Crystal record: FrYPo2 (P63/mmc)

The starting structure is a guess, made by putting other elements into another crystal's structure, with its cell estimated from like compounds, by learned potentials and a fit to DFT's volumes.

Method
r2SCAN: meta-GGA DFT (our DFT code), gave the structure
PBEsol: plane-wave DFT (our DFT code), relaxed for itself
AM05: plane-wave DFT (VASP), relaxed for itself

Computing times, on virtual CPUs of a shared AMD EPYC server
Method | k-points | One run
r2SCAN (our DFT code) | 6×6×1 | 46 s on 1 CPU
r2SCAN (VASP) | 6×6×1 | not given
PBEsol (our DFT code) | 6×6×1 | 29 s on 1 CPU
AM05 (VASP) | 6×6×1 | not given
r2SCAN (our DFT code, second run) | 6×6×1 | 34 s on 1 CPU
MS0 (VASP) | 6×6×1 | not given
HSE06 (VASP) | 4×4×1 | not given
HSE12s (VASP) | 3×3×1 | not given
One run is the wall time to compute the 8-atom cell from scratch, at fixed geometry with those k-points, plus any analysis of its bands, orbitals and charges, which differs between methods. Semilocal runs correct the energies, forces and stresses of HSE12s (VASP) for a coarse k-mesh, and a single run's time leaves them out.

Structure
The crystal is hexagonal (P63/mmc). Its primitive cell in extended XYZ format, in Å:
8
Lattice="4.6533 0 0 -2.3266 4.0298 0 0 0 18.5266" pbc="T T T"
Y 0 0 0
Y 0 0 9.263
Po 0 2.687 11.011
Po 2.327 1.343 7.516
Po 2.327 1.343 1.748
Po 0 2.687 16.779
Fr 0 2.687 4.632
Fr 2.327 1.343 13.895

Fr has 6 Po at 3.94 Å; Y has 6 Po at 3.20 Å.

Properties
Property | Method and value
Formation energy (eV/atom) | r2SCAN gives −1.377, PBEsol gives −1.100, AM05 gives −1.064
Bulk modulus (GPa) | PBEsol gives 26
Shear modulus (GPa) | PBEsol gives 15

mBJ in the program VASP has no result, as it failed a test of convergence.

Stability
At 0 K, PBEsol finds no imaginary vibration at the zone centre.